Relaxed surfaces of Ba2AuI3 (P21/m)

Miller indices refer to the conventional cell with roughly a = 9.2 Å, b = 4.9 Å, c = 10.7 Å, beta = 84.2°. A slab's termination, or an adsorbate's site, needn't be the most stable one. Unless it was free, the lattice is the bulk crystal's, which may come from another functional.

A (100) slab (4 Au, 8 Ba and 12 I atoms), relaxed in r2SCAN:
24
Lattice="4.8934 0 0 0 10.7088 0 0 0 33.3864" pbc="T T F"
I 1.223 4.102 8.112
I 1.223 10.35 8.636
Ba 3.67 2.089 9.659
Ba 1.223 6.987 10.041
Au 3.67 5.222 11.375
I 3.67 8.835 11.898
I 1.223 1.978 12.283
Au 1.223 5.573 12.997
Ba 3.67 3.7 14.303
Ba 1.223 8.596 14.568
I 3.67 0.309 15.295
I 3.67 6.584 16.346
I 1.223 3.161 17.041
I 1.223 9.436 18.092
Ba 3.67 1.149 18.818
Ba 1.223 6.046 19.083
Au 3.67 4.173 20.389
I 3.67 7.767 21.104
I 1.223 0.91 21.488
Au 1.223 4.524 22.012
Ba 3.67 2.759 23.346
Ba 1.223 7.656 23.727
I 3.67 10.104 24.75
I 3.67 5.644 25.274

A (001) slab (2 Au, 4 Ba and 6 I atoms), relaxed in r2SCAN:
12
Lattice="4.8934 0 0 0 9.1801 0 0 0 27.7438" pbc="T T F"
I 3.67 3.236 8.194
Ba 1.223 2.389 10.311
I 3.67 8.831 10.503
I 3.67 4.703 12.097
Ba 1.223 7.35 12.608
Au 1.223 1.312 13.568
Au 3.67 8.992 14.176
Ba 3.67 2.954 15.136
I 1.223 5.601 15.647
I 1.223 1.472 17.241
Ba 3.67 7.915 17.433
I 1.223 7.067 19.55

A (101) slab (4 Au, 8 Ba and 12 I atoms), relaxed in r2SCAN:
24
Lattice="4.8934 0 0 0 13.3536 0 0 0 28.5134" pbc="T T F"
I 3.67 6.15 7.814
I 1.223 0.327 8.243
Ba 1.223 3.668 8.325
I 3.67 10.147 8.764
Ba 1.223 8.099 10.043
Au 3.67 3.356 10.34
Ba 3.67 13.245 10.742
Au 1.223 4.887 11.246
I 1.223 11.03 12.046
I 3.67 7.689 12.776
I 1.223 1.62 12.905
Ba 3.67 4.174 13.488
Ba 1.223 9.18 15.025
I 3.67 11.734 15.609
I 1.223 5.664 15.738
I 3.67 2.323 16.467
Au 3.67 8.467 17.268
Ba 1.223 0.109 17.772
Au 1.223 9.998 18.174
Ba 3.67 5.255 18.47
I 1.223 3.207 19.749
Ba 3.67 9.686 20.188
I 3.67 13.027 20.27
I 1.223 7.204 20.699

A (112) slab (6 Au, 12 Ba and 18 I atoms), relaxed in r2SCAN with the first 12 atoms held:
36
Lattice="10.4028 0 0 -4.8075 13.3848 0 0 0 28.8078" pbc="T T F"
Au 2.668 7.808 13.424
Ba 0.176 5.583 13.545
Ba 4.08 2.681 13.951
I 4.973 11.161 14.036
I 6.971 4.866 14.067
I -1.49 12.639 14.316
I 7.085 0.746 14.492
I -1.376 8.519 14.741
I 0.622 2.224 14.772
Ba 1.515 10.704 14.857
Ba 5.42 7.802 15.263
Au 2.928 5.576 15.384
I 5.003 7.1 8.105
Ba 2.605 8.211 10.222
Au 4.981 10.653 10.317
Ba 6.473 5.276 10.554
I -0.98 7.435 10.583
I 5.496 1.879 10.767
I -0.952 3.299 10.848
I 0.951 11.101 11.321
Ba 8.429 0.072 11.44
I 2.94 4.888 11.388
Ba -2.617 10.256 11.895
Au 5.345 8.122 12.007
Au 0.25 5.262 16.8
Ba 8.212 3.129 16.912
I 2.656 8.497 17.42
Ba -2.834 13.313 17.368
I 4.644 2.284 17.486
I 6.547 10.086 17.96
I 0.099 11.506 18.041
I 6.576 5.95 18.225
Ba -0.877 8.109 18.254
Au 0.615 2.732 18.491
Ba 2.99 5.174 18.586
I 0.592 6.285 20.702
